Relaxed surfaces of Y6Rh3Ni3Sb2Bi4 (Pmm2)

Miller indices refer to the conventional cell with roughly a = 4.6 Å, b = 13.8 Å, c = 6.5 Å. A slab's termination, or an adsorbate's site, needn't be the most stable one. Unless it was free, the lattice is the bulk crystal's, which may come from another functional.

A (010) slab (4 Bi, 3 Ni, 3 Rh, 2 Sb and 6 Y atoms), relaxed in r2SCAN with the first 6 atoms held:
18
Lattice="4.5972 0 0 0 6.5255 0 0 0 26.8126" pbc="T T F"
Rh 0 0.034 12.208
Y 2.299 1.646 12.234
Bi 2.299 4.851 12.266
Bi 0 1.687 14.561
Ni 2.299 3.296 14.618
Y 0 4.898 14.577
Bi 2.299 4.849 7.526
Y 2.299 1.627 7.746
Rh 0 6.496 7.855
Ni 2.299 3.16 9.892
Y 0 4.849 9.933
Sb 0 1.629 9.967
Sb 2.299 4.836 16.843
Y 2.299 1.599 16.877
Rh 0 6.4 16.921
Ni 2.299 3.246 18.885
Y 0 4.905 19.09
Bi 0 1.732 19.285

A (001) slab (8 Bi, 6 Ni, 6 Rh, 4 Sb and 12 Y atoms), relaxed in r2SCAN with the first 15 atoms held:
36
Lattice="4.5972 0 0 0 13.8071 0 0 0 28.2528" pbc="T T F"
Sb 2.299 0 12.453
Y 0 2.285 12.514
Bi 2.299 4.596 12.467
Y 0 6.904 12.478
Bi 2.299 9.212 12.467
Y 0 11.523 12.514
Rh 0 0 14.077
Rh 0 4.654 14.175
Rh 0 9.153 14.175
Y 2.299 0 15.765
Bi 0 2.301 15.828
Y 2.299 4.627 15.788
Sb 0 6.904 15.801
Y 2.299 9.18 15.788
Bi 0 11.506 15.828
Rh 0 4.717 7.933
Rh 0 9.09 7.933
Bi 0 2.268 9.223
Bi 0 11.539 9.223
Y 2.299 0 9.307
Y 2.299 4.608 9.283
Sb 0 6.904 9.346
Y 2.299 9.199 9.283
Ni 2.299 6.904 10.821
Ni 2.299 2.187 10.881
Ni 2.299 11.62 10.881
Ni 2.299 6.904 17.329
Ni 2.299 2.229 17.46
Ni 2.299 11.578 17.46
Sb 2.299 0 18.942
Y 0 6.904 18.917
Y 0 2.359 19.011
Bi 2.299 4.643 19.047
Bi 2.299 9.164 19.047
Y 0 11.448 19.011
Rh 0 0 20.278

A (130) slab (16 Bi, 12 Ni, 12 Rh, 8 Sb and 24 Y atoms), relaxed in r2SCAN with the first 30 atoms held:
72
Lattice="6.5255 0 0 0 19.5153 0 0 0 28.3102" pbc="T T F"
Y 1.623 1.624 12.529
Sb 4.837 1.624 12.529
Bi 1.687 4.877 12.529
Y 4.898 4.865 12.517
Y 1.646 8.147 12.546
Bi 4.851 8.125 12.524
Sb 1.66 11.382 12.529
Y 4.862 11.382 12.529
Y 1.646 14.617 12.511
Bi 4.851 14.639 12.534
Bi 1.687 17.887 12.529
Y 4.898 17.899 12.541
Ni 3.296 3.212 14.114
Rh 0.034 12.974 14.119
Rh 6.461 0 14.155
Rh 0.034 6.542 14.191
Ni 3.2 9.758 14.155
Ni 3.296 16.303 14.196
Bi 1.687 1.628 15.781
Y 4.898 1.616 15.77
Y 1.646 4.898 15.799
Bi 4.851 4.876 15.776
Sb 1.66 8.133 15.781
Y 4.862 8.133 15.781
Y 1.646 11.368 15.764
Bi 4.851 11.391 15.786
Bi 1.687 14.638 15.781
Y 4.898 14.65 15.793
Y 1.623 17.891 15.781
Sb 4.837 17.891 15.781
Rh 0.117 13.05 7.927
Ni 3.152 16.192 8.112
Ni 3.283 3.334 8.165
Bi 1.639 1.624 9.199
Bi 1.732 8.112 9.23
Bi 4.906 11.373 9.22
Bi 4.826 17.897 9.19
Y 4.888 1.603 9.348
Sb 4.826 4.898 9.319
Y 1.549 4.952 9.328
Y 4.975 8.051 9.314
Y 1.676 11.364 9.313
Sb 1.667 14.613 9.338
Y 4.922 14.589 9.326
Y 1.582 17.942 9.316
Ni 3.29 0.036 10.928
Rh 6.463 3.246 10.894
Ni 3.312 6.482 10.87
Rh 6.511 9.776 10.893
Ni 3.204 12.989 10.896
Rh 0.066 16.244 10.853
Ni 3.195 6.501 17.432
Rh 0.023 9.723 17.426
Rh 6.44 16.289 17.412
Ni 3.277 19.493 17.378
Rh 0.085 3.272 17.479
Ni 3.301 13.042 17.457
Y 1.638 1.607 19
Y 4.839 4.848 19.02
Sb 1.615 4.918 18.958
Y 1.611 8.1 19.004
Y 4.891 11.415 19.026
Y 1.6 14.635 18.984
Sb 4.858 14.648 18.964
Y 4.973 17.981 18.97
Bi 4.849 1.619 19.083
Bi 4.844 8.103 19.061
Bi 1.651 11.408 19.079
Bi 1.719 17.92 19.117
Ni 3.384 16.217 20.206
Rh 0.023 6.427 20.362
Rh 6.42 13.085 20.379

A (100) slab (12 Bi, 9 Ni, 9 Rh, 6 Sb and 18 Y atoms), relaxed in r2SCAN with the first 18 atoms held:
54
Lattice="6.5255 0 0 0 13.8071 0 0 0 26.793" pbc="T T F"
Y 1.623 0 12.247
Sb 4.837 0 12.247
Ni 3.296 2.244 12.247
Y 1.646 4.627 12.247
Bi 4.851 4.596 12.247
Ni 3.2 6.904 12.247
Y 1.646 9.18 12.247
Bi 4.851 9.212 12.247
Ni 3.296 11.563 12.247
Rh 6.461 0 14.546
Bi 1.687 2.301 14.546
Y 4.898 2.285 14.546
Rh 0.034 4.654 14.546
Sb 1.66 6.904 14.546
Y 4.862 6.904 14.546
Rh 0.034 9.153 14.546
Bi 1.687 11.506 14.546
Y 4.898 11.523 14.546
Bi 4.789 4.604 7.507
Bi 4.789 9.203 7.507
Y 1.575 0 7.697
Sb 4.714 0 7.691
Y 1.608 4.636 7.704
Y 1.608 9.171 7.704
Ni 3.36 2.235 7.848
Ni 3.36 11.573 7.848
Ni 3.251 6.904 7.91
Rh 6.519 0 9.875
Rh 0.095 4.656 9.882
Y 4.888 6.904 9.939
Rh 0.095 9.152 9.882
Bi 1.681 2.301 9.96
Y 4.911 2.313 9.952
Sb 1.664 6.904 9.968
Bi 1.681 11.506 9.96
Y 4.911 11.495 9.952
Sb 4.861 0 16.826
Bi 4.886 4.601 16.849
Bi 4.886 9.206 16.849
Y 1.637 0 16.867
Ni 3.339 2.242 16.914
Y 1.659 4.59 16.85
Ni 3.235 6.904 16.932
Y 1.659 9.217 16.85
Ni 3.339 11.565 16.914
Rh 6.51 0 18.949
Rh 0.117 4.659 19.015
Rh 0.117 9.148 19.015
Y 4.895 2.264 19.075
Sb 1.598 6.904 19.092
Y 4.878 6.904 19.103
Y 4.895 11.543 19.075
Bi 1.677 2.293 19.295
Bi 1.677 11.514 19.295

A (132) slab (20 Bi, 15 Ni, 15 Rh, 10 Sb and 30 Y atoms), relaxed in r2SCAN with the first 18 atoms held:
90
Lattice="11.2747 0 0 -0.0278 15.9484 0 0 0 24.6115" pbc="T T F"
Y 6.563 1.335 12.297
Sb 0.897 1.355 12.262
Rh 3.712 1.358 12.257
Ni 0.005 3.927 12.297
Y 2.807 3.974 12.297
Bi 8.474 3.967 12.341
Bi 4.654 6.659 12.269
Y 10.325 6.663 12.325
Sb 0.933 9.294 12.322
Ni 3.699 9.331 12.258
Y 6.535 9.319 12.28
Rh -0.008 11.906 12.301
Y 2.799 11.936 12.3
Bi 8.403 11.987 12.276
Bi 4.697 14.6 12.342
Y 10.305 14.635 12.314
Rh 7.518 6.679 12.352
Ni 7.503 14.658 12.354
Bi 1.006 1.277 7.564
Bi 4.75 6.603 7.583
Bi 0.895 9.44 7.558
Bi 4.63 14.769 7.551
Y 6.568 1.371 7.74
Y 10.365 6.675 7.738
Y 2.854 11.983 7.731
Rh 11.146 3.916 7.828
Y 2.799 3.972 7.803
Sb 8.458 4.173 7.763
Y 6.522 9.372 7.773
Sb 8.514 11.974 7.761
Rh 7.465 14.486 7.827
Y 10.274 14.65 7.771
Ni 7.475 6.546 7.915
Rh 3.75 9.291 7.882
Ni 11.122 11.912 7.909
Ni 3.762 1.346 7.972
Rh 7.449 2.65 9.888
Ni 7.409 10.631 9.913
Rh 3.713 13.187 9.941
Y 2.784 0.012 10.011
Y 10.347 2.621 9.993
Sb 4.667 2.679 9.99
Ni 3.716 5.225 9.955
Bi 0.927 5.283 10.05
Y 6.512 5.314 10.022
Rh 11.253 7.939 9.975
Y 2.807 7.979 9.99
Bi 8.402 7.99 9.967
Sb 4.672 10.616 10.041
Y 10.295 10.608 10.023
Bi 0.877 13.306 9.969
Y 6.532 13.271 9.993
Bi 8.413 15.925 10.046
Ni 11.209 15.929 9.991
Y 2.775 0.003 14.564
Sb 8.41 0.001 14.551
Bi 4.708 2.64 14.642
Y 10.311 2.643 14.633
Bi 0.907 5.305 14.552
Y 6.598 5.282 14.596
Ni 11.187 7.948 14.6
Y 2.734 8.013 14.596
Sb 8.45 7.968 14.609
Bi 4.654 10.627 14.571
Y 10.327 10.588 14.606
Bi 0.946 13.273 14.635
Y 6.565 13.28 14.614
Rh 11.145 15.933 14.616
Ni 7.505 2.54 14.654
Rh 3.736 5.324 14.739
Rh 7.478 10.536 14.661
Ni 3.737 13.28 14.707
Ni 7.452 6.652 16.63
Ni 3.736 1.204 16.688
Ni 11.243 11.934 16.701
Rh 7.399 14.606 16.72
Y 6.615 1.309 16.832
Rh 11.228 3.945 16.786
Sb 4.857 6.745 16.829
Y 10.328 6.663 16.789
Rh 3.698 9.19 16.773
Y 2.835 11.953 16.844
Sb 4.641 14.713 16.82
Y 10.297 14.682 16.841
Y 2.803 4.051 16.894
Y 6.612 9.341 16.873
Bi 8.381 4.059 17.033
Bi 1.074 1.351 17.052
Bi 0.857 9.365 17.061
Bi 8.576 11.991 17.063

A (120) slab (12 Bi, 9 Ni, 9 Rh, 6 Sb and 18 Y atoms), relaxed in r2SCAN with the first 21 atoms held:
54
Lattice="6.5255 0 0 0 16.5884 0 0 0 28.0262" pbc="T T F"
Ni 3.296 3.142 12.054
Y 1.646 11.463 12.072
Bi 4.851 11.489 12.089
Rh 6.461 0 12.723
Sb 1.66 8.294 12.723
Y 4.862 8.294 12.723
Y 1.646 5.126 13.375
Bi 4.851 5.099 13.357
Ni 3.296 13.447 13.393
Bi 1.687 1.915 13.999
Y 4.898 1.902 13.99
Rh 0.034 10.167 13.97
Ni 3.2 7.02 14.637
Y 1.623 15.314 14.637
Sb 4.837 15.314 14.637
Rh 0.034 3.874 15.303
Bi 1.687 12.125 15.274
Y 4.898 12.139 15.284
Ni 3.296 0.593 15.88
Y 1.646 8.915 15.898
Bi 4.851 8.941 15.916
Rh 0.039 9.027 7.906
Sb 1.651 10.774 8.945
Y 4.924 10.78 8.982
Bi 4.873 7.612 9.498
Y 1.655 7.628 9.59
Ni 3.243 16.155 9.956
Bi 1.708 4.439 10.127
Y 4.954 4.385 10.234
Rh 0.138 12.593 10.225
Sb 4.799 1.305 10.835
Y 1.515 1.377 10.83
Ni 3.216 9.554 10.772
Bi 1.625 14.699 11.383
Rh 6.495 6.403 11.45
Y 4.879 14.691 11.483
Sb 1.646 5.741 16.509
Y 4.884 5.775 16.523
Rh 6.431 14.062 16.547
Y 1.594 2.537 17.18
Ni 3.294 10.881 17.232
Bi 4.809 2.589 17.27
Rh 0.106 7.627 17.85
Y 4.95 16.019 17.751
Bi 1.704 15.994 17.903
Ni 3.24 4.625 18.212
Y 1.582 12.742 18.419
Sb 4.845 12.729 18.395
Y 4.871 9.521 19.097
Bi 1.648 9.612 19.157
Ni 3.373 14.523 19.292
Y 1.639 6.381 19.602
Bi 4.85 6.237 19.762
Rh 6.394 11.476 20.089
